Relaxed point defects in CuHg2AlTe4 (I-42m)

Each is one defect in a periodic cell, named by the atoms that it adds and removes. Nearby atoms may have rearranged, and its site needn't be the most stable one. Unless it was free, the lattice is the bulk crystal's, which may come from another functional.

One Te vacancy (Al6Cu6Hg12Te23, charge +2), relaxed in r2SCAN:
47
Lattice="3.1339 -9.4017 -6.3494 3.1339 9.4017 -6.3494 9.4017 -3.1339 6.3494" pbc="T T T"
Hg 6.251 -3.151 -9.623
Hg 9.735 -0.402 -9.129
Hg 5.878 3.467 -9.127
Te 4.665 -4.684 -7.767
Te 7.765 -1.679 -7.72
Te 4.618 1.481 -7.738
Al 6.729 -5.825 -6.75
Cu 9.408 -3.156 -6.337
Cu 3.189 -3.086 -6.329
Al 6.291 0.014 -6.308
Al 12.558 -0.016 -6.3
Cu 9.406 3.132 -6.343
Al 6.244 6.274 -6.308
Te 10.923 -1.578 -4.95
Te 4.677 4.644 -4.953
Te 14.028 -4.726 -4.921
Te 4.671 -1.546 -4.921
Te 7.894 1.584 -4.946
Te 7.924 -4.635 -4.812
Hg 9.507 -6.345 -3.166
Hg 12.428 -3.156 -3.204
Hg 6.218 -3.036 -3.167
Hg 3.075 0.048 -3.208
Hg 9.406 0.005 -3.155
Hg 6.34 3.149 -3.219
Te 10.987 -10.962 -1.426
Te 7.865 -7.791 -1.368
Te 4.758 -4.675 -1.368
Te 10.991 -4.748 -1.381
Te 1.578 -1.555 -1.438
Te 7.823 -1.546 -1.409
Te 4.751 1.534 -1.443
Te 11.017 1.542 -1.437
Te 7.818 4.736 -1.429
Cu 12.141 5.862 -0.382
Al 9.392 -3.145 -0.004
Cu 6.312 0.014 -0.006
Cu 12.537 -0.011 -0.026
Al 9.382 3.097 -0.048
Te 11.06 -7.812 1.391
Te 7.799 -4.719 1.403
Te 4.707 -1.484 1.38
Te 10.984 -1.534 1.376
Te 7.835 1.513 1.395
Hg 9.391 -6.259 3.132
Hg 6.264 -3.12 3.145
Hg 9.417 -0.049 3.137

One Te vacancy (Al6Cu6Hg12Te23, charge -2), loosely relaxed in r2SCAN:
47
Lattice="3.1339 -9.4017 -6.3494 3.1339 9.4017 -6.3494 9.4017 -3.1339 6.3494" pbc="T T T"
Hg 6.364 -3.002 -9.567
Hg 7.968 0.347 -9.306
Te 4.634 -4.494 -7.89
Te 4.932 1.687 -7.727
Te 7.796 -1.727 -7.434
Al 6.31 -5.987 -6.536
Cu 3.241 3.109 -6.352
Cu 9.596 -3.166 -6.197
Al 6.153 -0.05 -6.18
Hg 4.932 -7.389 -5.012
Te 7.901 -4.622 -4.881
Te 14.02 -4.628 -4.853
Te 7.872 1.555 -4.879
Te 4.725 4.744 -4.928
Te 4.587 -1.641 -4.792
Te 11.047 -1.531 -4.837
Hg 6.347 3.213 -3.184
Hg 9.4 -0.01 -3.079
Hg 3.104 0.078 -3.116
Hg 9.24 -6.353 -3.04
Hg 6.159 -3.287 -3.015
Hg 12.581 -2.941 -2.893
Te 4.539 -4.896 -1.453
Te 10.994 -10.906 -1.402
Te 7.691 -7.987 -1.414
Te 10.935 -4.714 -1.38
Te 1.579 -1.562 -1.38
Te 7.753 -1.554 -1.358
Te 11.056 1.572 -1.383
Te 4.738 1.66 -1.435
Te 7.914 4.778 -1.416
Cu 12.208 5.968 -0.289
Cu 6.248 -6.275 -0.033
Al 3.289 -3.121 0.021
Al 9.36 -3.136 0.039
Al 9.421 3.127 0.018
Al 9.445 -9.258 0.078
Cu 12.436 -6.293 0.073
Cu 6.171 -0.002 0.054
Te 10.993 -1.518 1.392
Te 7.758 1.596 1.408
Te 7.788 -4.731 1.456
Te 4.491 -1.33 1.525
Te 11.223 -8.039 1.563
Hg 9.554 -6.349 3.043
Hg 6.213 -2.925 3.032
Hg 9.397 0.05 3.129

One Te vacancy (Al6Cu6Hg12Te23, charge -1, atomic moments summing to 0.5 μB), loosely relaxed in r2SCAN:
47
Lattice="3.1339 -9.4017 -6.3494 3.1339 9.4017 -6.3494 9.4017 -3.1339 6.3494" pbc="T T T"
Hg 6.287 -3.018 -9.516
Hg 9.114 0.046 -9.463
Te 4.617 -4.549 -7.78
Te 4.916 1.782 -7.822
Te 7.772 -1.592 -7.583
Al 6.238 -6.134 -6.452
Cu 3.223 3.123 -6.385
Cu 9.305 3.218 -6.355
Al 6.132 0.064 -6.277
Cu 9.385 -3.126 -6.228
Hg 4.745 -7.971 -5.263
Te 7.767 -4.653 -4.864
Te 4.623 -1.597 -4.869
Te 10.95 -1.549 -4.866
Te 7.838 1.597 -4.896
Te 4.655 4.754 -4.903
Te 13.996 -4.609 -4.822
Hg 6.303 3.22 -3.196
Hg 9.333 -6.238 -3.095
Hg 3.131 0.049 -3.142
Hg 9.384 0.035 -3.106
Hg 6.097 -3.215 -2.992
Hg 12.539 -2.891 -2.901
Te 4.485 -4.854 -1.465
Te 7.752 -7.812 -1.363
Te 1.56 -1.542 -1.378
Te 7.763 -1.533 -1.378
Te 4.731 1.634 -1.41
Te 11.012 1.596 -1.373
Te 7.801 4.774 -1.351
Te 10.998 -10.893 -1.344
Te 10.945 -4.679 -1.35
Cu 12.293 6.047 -0.156
Al 3.205 -3.135 0.027
Cu 6.244 0.044 0.028
Al 9.398 3.156 0.037
Al 9.411 -9.283 0.125
Cu 12.409 -6.289 0.113
Al 9.352 -3.099 0.053
Te 11.003 -1.502 1.404
Te 7.775 1.602 1.447
Te 7.766 -4.699 1.458
Te 4.672 -1.444 1.473
Te 11.169 -8.017 1.594
Hg 9.474 -6.351 3.054
Hg 6.246 -3.055 3.219
Hg 9.424 0.043 3.159

One Al vacancy (Al5Cu6Hg12Te24, charge -3), loosely relaxed in r2SCAN:
47
Lattice="3.1339 -9.4017 -6.3494 3.1339 9.4017 -6.3494 9.4017 -3.1339 6.3494" pbc="T T T"
Cu 6.251 0.008 -12.638
Hg 6.489 -3.062 -9.46
Hg 9.292 -0.192 -9.457
Hg 6.082 3.048 -9.424
Te 4.706 -4.672 -7.762
Te 7.782 -1.525 -7.614
Te 4.766 1.493 -7.606
Al 6.266 -6.294 -6.352
Cu 9.357 -3.135 -6.44
Cu 3.159 -3.101 -6.286
Al 12.492 -0.004 -6.34
Cu 9.405 3.106 -6.261
Al 6.276 6.229 -6.344
Te 4.747 -1.508 -5.091
Te 7.79 1.51 -5.1
Te 10.907 -1.596 -4.953
Te 4.686 -7.841 -4.889
Te 7.818 -4.668 -4.939
Te 14.112 -4.69 -4.862
Te 4.692 4.65 -4.94
Hg 3.218 -0.203 -3.251
Hg 9.309 0.178 -3.266
Hg 6.445 3.015 -3.269
Hg 9.368 -6.228 -3.168
Hg 6.032 -3.053 -3.248
Hg 12.551 3.123 -3.168
Hg 9.374 6.27 -3.17
Hg 12.61 -2.901 -3.111
Te 7.827 -1.57 -1.482
Te 4.701 1.546 -1.464
Te 10.983 -10.976 -1.402
Te 7.801 -7.834 -1.435
Te 4.724 -4.75 -1.403
Te 11.001 -4.701 -1.427
Te 1.547 -1.544 -1.373
Te 10.986 1.543 -1.401
Te 7.82 4.691 -1.403
Cu 6.293 0.008 -0.065
Cu 12.573 -0.043 -0.082
Al 9.414 -3.106 -0.028
Al 9.438 3.154 0.019
Te 10.986 -7.828 1.395
Te 7.839 -4.693 1.412
Te 11.008 -1.559 1.419
Te 4.732 -1.53 1.381
Te 7.814 1.56 1.402
Hg 9.445 0.01 3.171

One interstitial Te atom (Al6Cu6Hg12Te25, charge -2), relaxed in r2SCAN:
49
Lattice="3.1339 -9.4017 -6.3494 3.1339 9.4017 -6.3494 9.4017 -3.1339 6.3494" pbc="T T T"
Hg 6.108 2.863 -9.782
Hg 6.366 -2.876 -9.426
Te 8.024 -1.339 -7.756
Te 4.733 -4.455 -7.745
Te 4.661 1.728 -7.713
Cu 9.89 -2.76 -6.5
Al 6.436 0.307 -6.351
Cu 3.222 -2.922 -6.306
Cu 3.129 3.305 -6.22
Al 6.404 6.218 -6.151
Al 6.305 -5.844 -6.11
Cu 9.578 2.923 -5.957
Te 8.319 -4.321 -5.138
Te 4.877 -7.858 -4.998
Te 4.78 -1.232 -4.995
Te 14.238 -4.468 -4.897
Te 11.011 -1.152 -4.861
Te 4.68 4.786 -4.729
Te 8.062 1.356 -4.588
Hg 5.106 -4.4 -4.07
Hg 7.276 -1.974 -3.768
Hg 12.459 -2.902 -3.286
Hg 6.57 -9.37 -3.241
Hg 6.447 3.138 -3.18
Hg 9.365 -5.925 -3.067
Hg 3.318 0.316 -3.006
Hg 12.671 3.145 -2.857
Te 8.05 4.842 -1.476
Te 11.192 -10.864 -1.414
Te 7.927 -7.687 -1.4
Te 11.055 -4.481 -1.354
Te 10.962 1.574 -1.387
Te 6.504 -3.357 -1.343
Te 1.867 -1.531 -1.347
Te 8.429 -0.871 -1.338
Te 4.816 1.852 -1.201
Te 4.445 -5.272 -0.868
Cu 0.193 0.015 -0.054
Al 9.565 -9.289 -0.024
Al 9.255 -3.019 -0.032
Cu 6.534 0.306 0.02
Al 9.599 3.281 0.03
Te 4.986 -1.459 1.35
Te 11.068 -7.65 1.427
Te 11.056 -1.507 1.483
Te 8.056 -4.788 1.582
Te 7.93 1.86 1.561
Hg 6.519 -3.038 3.145
Hg 9.553 0.169 3.136

One interstitial Te atom (Al6Cu6Hg12Te25, charge -1, atomic moments summing to 0.7 μB), relaxed in r2SCAN:
49
Lattice="3.1339 -9.4017 -6.3494 3.1339 9.4017 -6.3494 9.4017 -3.1339 6.3494" pbc="T T T"
Hg 6.3 -2.888 -9.45
Te 4.621 1.793 -7.858
Te 7.962 -1.372 -7.765
Te 4.869 -4.63 -7.738
Te 7.615 4.09 -7.178
Al 6.375 0.376 -6.525
Al 6.549 -6.156 -6.358
Cu 9.672 -2.847 -6.371
Cu 3.16 3.362 -6.302
Cu 3.434 -3.127 -6.169
Al 6.455 6.229 -6.178
Cu 9.661 2.903 -6.059
Te 8.045 -4.417 -5.052
Te 4.756 -1.145 -5.107
Te 4.916 -7.766 -4.97
Te 14.222 -4.461 -4.901
Te 10.945 -1.213 -4.845
Te 4.676 4.828 -4.773
Te 7.994 1.398 -4.708
Hg 5.102 -4.087 -4.086
Hg 7.265 -1.316 -3.661
Hg 3.101 -6.291 -3.376
Hg 12.4 -2.954 -3.278
Hg 6.48 -9.367 -3.213
Hg 6.424 3.242 -3.214
Hg 9.332 -5.883 -3.051
Hg 3.266 0.195 -2.992
Hg 12.556 3.213 -2.914
Te 6.277 -3.228 -1.575
Te 11.2 -10.925 -1.385
Te 7.979 -7.763 -1.415
Te 10.916 1.579 -1.444
Te 7.958 4.839 -1.393
Te 11.189 -4.64 -1.313
Te 1.822 -1.558 -1.34
Te 5.012 1.602 -1.325
Te 8.543 -1.046 -1.135
Al 9.549 -9.378 0.006
Cu 0.243 0.043 0.003
Al 9.591 3.269 0.031
Al 9.611 -3.068 0.144
Cu 6.622 0.159 0.148
Te 11.002 -7.645 1.419
Te 4.954 -1.466 1.428
Te 7.99 -4.689 1.489
Te 11.166 -1.405 1.563
Te 7.923 1.875 1.587
Hg 6.441 -3.064 3.223
Hg 9.455 0.174 3.18

One interstitial Te atom (Al6Cu6Hg12Te25, charge -3, atomic moments summing to 0.6 μB), relaxed in r2SCAN:
49
Lattice="3.1339 -9.4017 -6.3494 3.1339 9.4017 -6.3494 9.4017 -3.1339 6.3494" pbc="T T T"
Hg 6.293 -2.925 -9.41
Te 7.966 -1.366 -7.755
Te 4.676 -4.514 -7.738
Te 4.688 1.732 -7.722
Cu 9.83 -2.738 -6.484
Al 6.359 0.233 -6.293
Cu 3.123 3.258 -6.223
Al 6.356 6.261 -6.155
Al 6.251 -5.95 -6.131
Cu 9.521 2.925 -5.966
Te 8.399 -4.638 -5.317
Te 4.791 -7.888 -4.961
Te 4.774 -1.427 -5.023
Te 14.191 -4.474 -4.872
Te 11.034 -1.159 -4.864
Te 4.657 4.792 -4.747
Te 7.974 1.408 -4.578
Hg 5.408 -4.363 -4.075
Hg 7.847 -1.806 -4.04
Hg 3.116 -6.327 -3.302
Hg 6.507 -9.386 -3.237
Hg 12.463 -2.875 -3.227
Hg 3.477 0.146 -3.086
Hg 6.388 3.201 -3.116
Hg 9.214 -5.885 -2.98
Hg 12.636 3.146 -2.868
Te 6.589 -3.145 -1.526
Te 8.051 4.87 -1.455
Te 11.196 -10.862 -1.437
Te 7.884 -7.736 -1.359
Te 10.972 -4.449 -1.377
Te 1.823 -1.507 -1.353
Te 10.949 1.575 -1.361
Te 4.762 1.768 -1.245
Te 8.407 -0.763 -1.127
Te 4.522 -5.143 -0.88
Al 9.606 -9.296 -0.009
Cu 12.524 -6.037 -0.038
Al 9.207 -2.969 -0.016
Cu 0.13 0 -0.043
Cu 6.483 0.401 0.135
Al 9.558 3.263 0.068
Te 11.083 -7.628 1.435
Te 4.961 -1.457 1.364
Te 8.017 -4.787 1.542
Te 11.131 -1.604 1.501
Te 7.934 1.898 1.671
Hg 9.623 0.117 3.04
Hg 6.512 -3.052 3.139

One interstitial Hg atom (Al6Cu6Hg13Te24, charge +2), relaxed in r2SCAN:
49
Lattice="3.1339 -9.4017 -6.3494 3.1339 9.4017 -6.3494 9.4017 -3.1339 6.3494" pbc="T T T"
Hg 6.316 -3.088 -9.559
Hg 6.256 3.045 -9.447
Te 4.808 -4.683 -7.762
Te 7.835 -1.543 -7.766
Te 4.573 1.632 -7.715
Cu 3.163 -3.224 -6.405
Cu 9.394 -3.058 -6.364
Al 12.541 -0.025 -6.356
Al 6.245 0.058 -6.385
Al 6.307 -6.333 -6.331
Cu 9.394 3.076 -6.337
Al 6.273 6.247 -6.326
Te 7.869 -4.655 -4.984
Te 4.592 -1.538 -5.031
Te 4.605 4.664 -4.99
Te 4.682 -7.864 -4.926
Te 14.155 -4.618 -4.927
Te 10.969 -1.609 -4.933
Te 7.781 1.637 -4.925
Hg 5.932 -3.361 -3.437
Hg 6.275 -9.483 -3.267
Hg 9.408 0.039 -3.317
Hg 12.561 -3.135 -3.17
Hg 6.198 3.223 -3.199
Hg 9.36 6.277 -3.191
Hg 9.053 -6.039 -2.897
Hg 3.464 -0.208 -2.859
Te 7.802 -1.786 -1.585
Te 11.018 1.792 -1.556
Te 10.965 -11.018 -1.43
Te 7.734 -7.919 -1.385
Te 4.72 -4.764 -1.382
Te 11.036 -4.775 -1.419
Te 1.529 -1.557 -1.369
Te 7.76 4.786 -1.434
Te 4.905 1.553 -1.314
Cu 12.533 -12.488 -0.003
Al 9.424 -3.244 0.005
Cu 6.59 -0.028 0.012
Hg 9.4 0.006 -0.017
Cu 12.267 0.021 0.003
Al 9.39 3.284 -0.001
Te 4.795 -1.534 1.341
Te 11.083 -7.911 1.371
Te 7.768 -4.753 1.401
Te 11.022 -1.741 1.581
Te 7.798 1.774 1.578
Hg 9.71 -6.069 2.884
Hg 9.408 0.043 3.326

One interstitial Al atom (Al7Cu6Hg12Te24, charge +3), relaxed in r2SCAN:
49
Lattice="3.1339 -9.4017 -6.3494 3.1339 9.4017 -6.3494 9.4017 -3.1339 6.3494" pbc="T T T"
Hg 6.338 -3.083 -9.573
Hg 9.374 -0.083 -9.615
Hg 6.305 3.071 -9.431
Te 7.837 -1.555 -7.757
Te 4.832 -4.634 -7.727
Te 4.602 1.64 -7.734
Cu 9.4 -3.072 -6.376
Al 12.546 -0.023 -6.355
Al 6.248 0.059 -6.398
Cu 9.42 3.076 -6.367
Al 6.296 -6.327 -6.307
Al 6.272 6.243 -6.341
Te 7.9 -4.662 -4.973
Te 10.995 -1.648 -4.958
Te 4.567 -1.499 -5.024
Te 7.766 1.676 -4.966
Te 4.616 4.665 -4.994
Te 4.67 -7.863 -4.925
Te 14.151 -4.63 -4.922
Hg 5.919 -3.361 -3.491
Hg 9.415 0.045 -3.49
Hg 12.585 -3.127 -3.156
Hg 6.19 3.215 -3.196
Hg 9.335 6.28 -3.218
Hg 9.025 -6.02 -2.853
Hg 3.472 -0.257 -2.805
Te 7.929 -1.628 -1.494
Te 10.892 1.64 -1.484
Te 10.936 -11.056 -1.418
Te 7.736 -7.942 -1.399
Te 11.045 -4.774 -1.424
Te 4.767 -4.724 -1.391
Te 1.494 -1.569 -1.359
Te 7.757 4.777 -1.447
Te 4.874 1.567 -1.32
Cu 12.519 -12.488 0.013
Cu 12.547 -6.347 -0.028
Al 9.421 -3.273 0.009
Cu 6.479 -0.027 0.014
Al 9.406 0.002 0.007
Cu 12.349 0.018 -0.008
Al 9.385 3.3 -0.006
Te 4.763 -1.531 1.342
Te 11.088 -7.927 1.384
Te 7.763 -4.766 1.411
Te 10.909 -1.605 1.496
Te 7.916 1.62 1.493
Hg 9.738 -6.062 2.864
Hg 9.417 0.044 3.497

Te in place of one Cu atom (Al6Cu5Hg12Te25, charge +3), relaxed in r2SCAN:
48
Lattice="3.1339 -9.4017 -6.3494 3.1339 9.4017 -6.3494 9.4017 -3.1339 6.3494" pbc="T T T"
Hg 6.45 -3.257 -9.412
Hg 9.531 -0.179 -9.404
Hg 6.087 3.286 -9.388
Te 4.657 -4.678 -7.759
Te 7.863 -1.597 -7.699
Te 4.684 1.587 -7.706
Al 6.315 -6.231 -6.426
Cu 3.14 -3.115 -6.362
Cu 9.397 -3.155 -6.331
Al 6.277 0.002 -6.306
Al 12.424 0.093 -6.265
Cu 9.39 3.118 -6.342
Al 6.358 6.151 -6.276
Te 4.687 -1.614 -4.955
Te 7.833 -4.679 -4.936
Te 10.896 -1.583 -4.936
Te 7.865 1.593 -4.926
Te 4.678 4.633 -4.936
Te 4.827 -7.708 -4.723
Te 13.953 -4.831 -4.713
Hg 3.272 0.144 -3.301
Hg 12.401 3.04 -3.265
Hg 9.298 6.15 -3.263
Hg 9.395 -6.23 -3.191
Hg 6.287 -3.088 -3.18
Hg 9.361 0.01 -3.16
Hg 6.288 3.112 -3.177
Hg 12.383 -2.951 -3.045
Te 10.734 -10.718 -1.638
Te 1.827 -1.796 -1.649
Te 7.792 -7.766 -1.429
Te 4.784 -4.741 -1.427
Te 10.981 -4.748 -1.409
Te 7.82 -1.55 -1.41
Te 4.749 1.535 -1.404
Te 11.005 1.515 -1.412
Te 7.792 4.727 -1.408
Al 9.361 3.083 -0.096
Al 9.395 -3.146 -0.023
Cu 6.293 -0.009 -0.021
Cu 12.529 -0.012 0.008
Te 11.001 -7.792 1.382
Te 7.799 -4.729 1.38
Te 4.738 -1.534 1.375
Te 10.977 -1.549 1.384
Te 7.778 1.578 1.377
Hg 9.508 0.131 3.035
Te 9.39 -3.159 6.284

Te in place of one Cu atom (Al6Cu5Hg12Te25, charge +1), relaxed in r2SCAN:
48
Lattice="3.1339 -9.4017 -6.3494 3.1339 9.4017 -6.3494 9.4017 -3.1339 6.3494" pbc="T T T"
Hg 6.136 -3.129 -9.617
Hg 9.536 -0.209 -9.355
Hg 5.995 3.25 -9.288
Te 4.678 -4.684 -7.752
Te 7.781 -1.657 -7.802
Te 4.576 1.463 -7.749
Al 6.387 -6.159 -6.385
Cu 3.14 -3.145 -6.352
Cu 9.426 -3.063 -6.383
Al 6.289 -0.013 -6.37
Cu 9.388 3.085 -6.3
Al 6.322 6.109 -6.253
Al 12.446 0.093 -6.223
Te 13.971 -4.782 -5.002
Te 4.732 -1.637 -4.991
Te 7.944 -4.582 -4.945
Te 10.913 -1.571 -4.901
Te 7.831 1.567 -4.918
Te 4.615 4.614 -4.937
Te 5.014 -7.499 -4.586
Hg 3.32 0.121 -3.357
Hg 9.371 -6.237 -3.17
Hg 12.464 -3.273 -3.236
Hg 6.266 -3.167 -3.174
Hg 6.248 3.143 -3.181
Hg 9.338 6.15 -3.191
Hg 9.344 -0.025 -3.147
Hg 12.425 3.071 -3.113
Te 1.929 -1.813 -1.653
Te 10.749 -10.706 -1.571
Te 7.79 -7.785 -1.384
Te 4.771 -4.79 -1.382
Te 10.958 -4.759 -1.371
Te 7.787 -1.599 -1.391
Te 4.732 1.537 -1.407
Te 10.922 1.497 -1.377
Te 7.768 4.711 -1.408
Te 0.674 0.608 -0.418
Al 9.377 -3.167 0.021
Cu 6.217 -0.07 -0.03
Cu 12.48 -0.065 -0.007
Al 9.275 3.052 0.017
Te 10.996 -7.779 1.449
Te 7.807 -4.761 1.442
Te 4.712 -1.591 1.412
Te 10.925 -1.551 1.438
Te 7.662 1.506 1.382
Hg 9.417 0.167 3.083

Cu in place of one Te atom (Al6Cu7Hg12Te23, charge +1), loosely relaxed in r2SCAN:
48
Lattice="3.1339 -9.4017 -6.3494 3.1339 9.4017 -6.3494 9.4017 -3.1339 6.3494" pbc="T T T"
Hg 6.247 -3.112 -9.595
Hg 9.686 -0.408 -9.136
Te 4.955 1.755 -7.951
Te 4.611 -4.605 -7.753
Te 7.742 -1.667 -7.661
Cu 3.254 3.116 -6.464
Al 6.251 6.207 -6.364
Cu 9.344 -3.17 -6.267
Al 6.204 0.084 -6.342
Cu 9.338 3.16 -6.324
Cu 3.719 -7.205 -6.184
Al 6.005 -6.257 -6.176
Al 12.541 0.039 -6.235
Te 7.746 -4.714 -4.877
Te 14.009 -4.654 -4.87
Te 4.641 -1.552 -4.95
Te 10.913 -1.585 -4.904
Te 7.798 1.633 -4.884
Te 4.669 4.664 -4.925
Hg 3.894 -6.478 -3.747
Hg 9.341 6.086 -3.259
Hg 3.203 0.083 -3.174
Hg 9.387 0.054 -3.176
Hg 9.396 -6.206 -3.134
Hg 6.263 -3.044 -3.142
Hg 6.199 3.147 -3.072
Hg 12.551 -2.941 -3.019
Te 4.712 -4.749 -1.49
Te 11.048 -10.884 -1.383
Te 10.974 -4.645 -1.404
Te 1.608 -1.497 -1.388
Te 7.781 -1.464 -1.383
Te 11.003 1.56 -1.403
Te 7.793 4.747 -1.351
Te 7.823 -7.796 -1.349
Te 4.572 1.625 -1.267
Cu 12.292 6.029 -0.19
Cu 12.441 -6.236 0.036
Al 9.377 -3.07 -0.006
Cu 6.208 0.067 0.004
Al 9.397 3.118 0.012
Te 11.064 -1.523 1.344
Te 7.872 -4.766 1.392
Te 4.713 -1.536 1.398
Te 7.757 1.582 1.418
Te 11.054 -7.862 1.514
Hg 9.511 0.088 3.027
Hg 9.473 -6.272 3.227

Cu in place of one Te atom (Al6Cu7Hg12Te23, charge -1), loosely relaxed in r2SCAN:
48
Lattice="3.1339 -9.4017 -6.3494 3.1339 9.4017 -6.3494 9.4017 -3.1339 6.3494" pbc="T T T"
Hg 6.511 -2.75 -9.685
Hg 8.768 0.313 -9.19
Te 4.678 -4.376 -7.937
Te 4.962 1.747 -7.779
Te 7.797 -1.681 -7.438
Cu 3.732 -6.699 -6.988
Al 6.127 -6.108 -6.545
Cu 3.26 3.095 -6.354
Cu 9.315 3.195 -6.296
Al 6.135 0.009 -6.215
Al 12.547 0.083 -6.156
Cu 9.398 -3.228 -6.124
Hg 4.711 -7.829 -4.96
Te 14.03 -4.499 -4.865
Te 4.706 4.743 -4.896
Te 7.692 -4.762 -4.844
Te 4.591 -1.636 -4.833
Te 10.937 -1.581 -4.796
Te 7.816 1.588 -4.838
Hg 9.248 6.161 -3.395
Hg 3.142 0.028 -3.112
Hg 9.362 0.028 -3.053
Hg 6.291 3.213 -3.111
Hg 9.251 -6.295 -3.028
Hg 6.086 -3.249 -2.97
Hg 12.54 -2.883 -2.831
Te 10.891 -10.892 -1.423
Te 4.508 -4.888 -1.419
Te 4.695 1.621 -1.363
Te 10.931 -4.715 -1.349
Te 7.743 -1.556 -1.341
Te 1.581 -1.52 -1.315
Te 11.044 1.572 -1.346
Te 7.848 4.786 -1.321
Te 7.766 -7.866 -1.249
Cu 12.357 6.23 -0.181
Al 9.461 3.172 0.048
Cu 12.415 -6.331 0.096
Al 3.274 -3.114 0.062
Al 9.356 -3.122 0.06
Cu 6.205 -0.002 0.086
Te 11.016 -1.533 1.414
Te 7.75 1.651 1.416
Te 7.885 -4.805 1.49
Te 11.244 -8.092 1.615
Te 4.582 -1.384 1.584
Hg 9.412 0.112 3.035
Hg 9.643 -6.408 3.162

Cu in place of one Te atom (Al6Cu7Hg12Te23, charge -3), relaxed in r2SCAN:
48
Lattice="3.1339 -9.4017 -6.3494 3.1339 9.4017 -6.3494 9.4017 -3.1339 6.3494" pbc="T T T"
Hg 7.904 -0.209 -10.734
Hg 6.443 -2.927 -9.427
Te 4.723 -4.457 -7.848
Te 4.936 1.749 -7.779
Te 8.021 -1.376 -7.693
Cu 3.247 3.127 -6.351
Al 5.961 -6.278 -6.304
Cu 9.392 -3.103 -6.294
Al 6.243 -0.002 -6.317
Cu 9.437 3.109 -6.315
Cu 4.006 -7.537 -5.907
Te 7.781 -4.685 -4.972
Te 4.669 -1.607 -4.891
Te 11.009 -1.564 -4.881
Te 7.845 1.589 -4.86
Te 4.705 4.773 -4.887
Te 13.943 -4.749 -4.844
Hg 5.035 -6.881 -3.459
Hg 6.2 -3.27 -3.063
Hg 3.182 0.032 -3.116
Hg 9.414 0 -3.106
Hg 6.248 3.164 -3.112
Hg 9.164 -6.286 -3.048
Hg 12.608 -2.93 -2.95
Te 1.557 -1.647 -1.467
Te 7.762 -7.998 -1.372
Te 10.932 -4.687 -1.397
Te 7.765 -1.547 -1.355
Te 11.03 1.571 -1.38
Te 7.844 4.762 -1.375
Te 11.19 -10.959 -1.269
Te 4.625 -4.757 -1.294
Te 4.661 1.628 -1.331
Cu 12.461 -6.275 0.018
Al 9.338 3.067 0.034
Cu 12.429 5.919 -0.005
Al 9.501 -9.308 0.078
Al 9.38 -3.119 0.05
Al 3.248 -3.038 0.104
Cu 6.165 -0.016 0.056
Te 11.017 -1.521 1.422
Te 11.306 -8.075 1.519
Te 7.845 -4.738 1.488
Te 7.717 1.542 1.462
Te 4.582 -1.338 1.638
Hg 9.61 -6.459 3.006
Hg 6.304 -2.998 3.2
Hg 9.481 0.121 3.18

Cu in place of one Te atom (Al6Cu7Hg12Te23, charge -2, atomic moments summing to 0.6 μB), relaxed in r2SCAN:
48
Lattice="3.1339 -9.4017 -6.3494 3.1339 9.4017 -6.3494 9.4017 -3.1339 6.3494" pbc="T T T"
Hg 7.764 -0.001 -10.515
Hg 6.465 -3.009 -9.421
Te 4.694 -4.486 -7.812
Te 4.96 1.73 -7.814
Te 8.026 -1.401 -7.728
Cu 3.264 3.069 -6.356
Al 6.003 -6.232 -6.27
Cu 9.42 -3.125 -6.313
Al 6.262 -0.01 -6.331
Cu 9.521 3.022 -6.304
Cu 4.043 -7.61 -5.991
Te 7.83 -4.695 -4.953
Te 4.684 -1.603 -4.889
Te 11.012 -1.591 -4.894
Te 7.864 1.57 -4.86
Te 4.723 4.699 -4.891
Te 13.972 -4.811 -4.82
Hg 4.398 -6.257 -3.826
Hg 6.317 -3.165 -3.098
Hg 3.216 0.033 -3.095
Hg 9.439 -0.016 -3.125
Hg 6.265 3.121 -3.093
Hg 9.225 -6.302 -3.019
Hg 12.636 -2.951 -2.985
Te 7.74 -8.042 -1.448
Te 10.96 -4.67 -1.405
Te 1.633 -1.66 -1.407
Te 11.038 1.526 -1.358
Te 7.87 4.732 -1.37
Te 4.799 -4.781 -1.314
Te 7.803 -1.517 -1.327
Te 4.661 1.619 -1.283
Te 11.215 -10.968 -1.238
Cu 12.459 -6.249 0.033
Al 9.352 3.032 0.041
Cu 12.463 5.861 0.036
Al 9.462 -9.33 0.051
Al 3.278 -3.138 0.106
Al 9.404 -3.125 0.057
Cu 6.154 -0.046 0.09
Te 11.044 -1.547 1.441
Te 11.142 -7.946 1.515
Te 7.844 -4.734 1.482
Te 7.721 1.522 1.47
Te 4.567 -1.394 1.623
Hg 9.506 -6.371 3.127
Hg 6.262 -3.04 3.169
Hg 9.486 0.1 3.162

Cu in place of one Al atom (Al5Cu7Hg12Te24, charge -2), relaxed in r2SCAN:
48
Lattice="3.1339 -9.4017 -6.3494 3.1339 9.4017 -6.3494 9.4017 -3.1339 6.3494" pbc="T T T"
Cu 6.26 0.004 -12.669
Hg 6.402 -3.075 -9.491
Hg 9.316 -0.116 -9.483
Hg 6.151 3.071 -9.459
Te 4.7 -4.673 -7.767
Te 7.827 -1.569 -7.675
Te 4.711 1.544 -7.673
Cu 9.385 -3.145 -6.391
Cu 6.273 -0.007 -6.351
Cu 3.148 3.113 -6.381
Al 6.265 -6.279 -6.347
Cu 3.135 -3.127 -6.331
Al 12.505 -0.005 -6.341
Cu 9.412 3.118 -6.311
Al 6.276 6.233 -6.341
Te 4.704 -1.566 -5.029
Te 7.83 1.553 -5.024
Te 4.68 -7.845 -4.912
Te 7.831 -4.67 -4.931
Te 14.116 -4.688 -4.9
Te 10.918 -1.591 -4.944
Te 4.69 4.655 -4.931
Hg 9.379 -6.242 -3.168
Hg 6.125 -3.073 -3.211
Hg 3.205 -0.13 -3.22
Hg 9.336 0.107 -3.228
Hg 6.373 3.046 -3.229
Hg 12.545 3.127 -3.169
Hg 9.382 6.27 -3.171
Hg 12.594 -2.997 -3.144
Te 10.983 -10.981 -1.406
Te 7.804 -7.833 -1.432
Te 4.723 -4.747 -1.406
Te 10.999 -4.706 -1.426
Te 1.553 -1.553 -1.383
Te 7.828 -1.566 -1.446
Te 4.706 1.545 -1.433
Te 10.989 1.544 -1.402
Te 7.822 4.698 -1.405
Al 9.415 -3.121 -0.011
Cu 6.283 0 -0.033
Al 9.423 3.141 0.01
Te 10.981 -7.826 1.402
Te 7.83 -4.706 1.411
Te 11.003 -1.558 1.427
Te 4.726 -1.539 1.395
Te 7.811 1.554 1.408
Hg 9.426 0.008 3.174
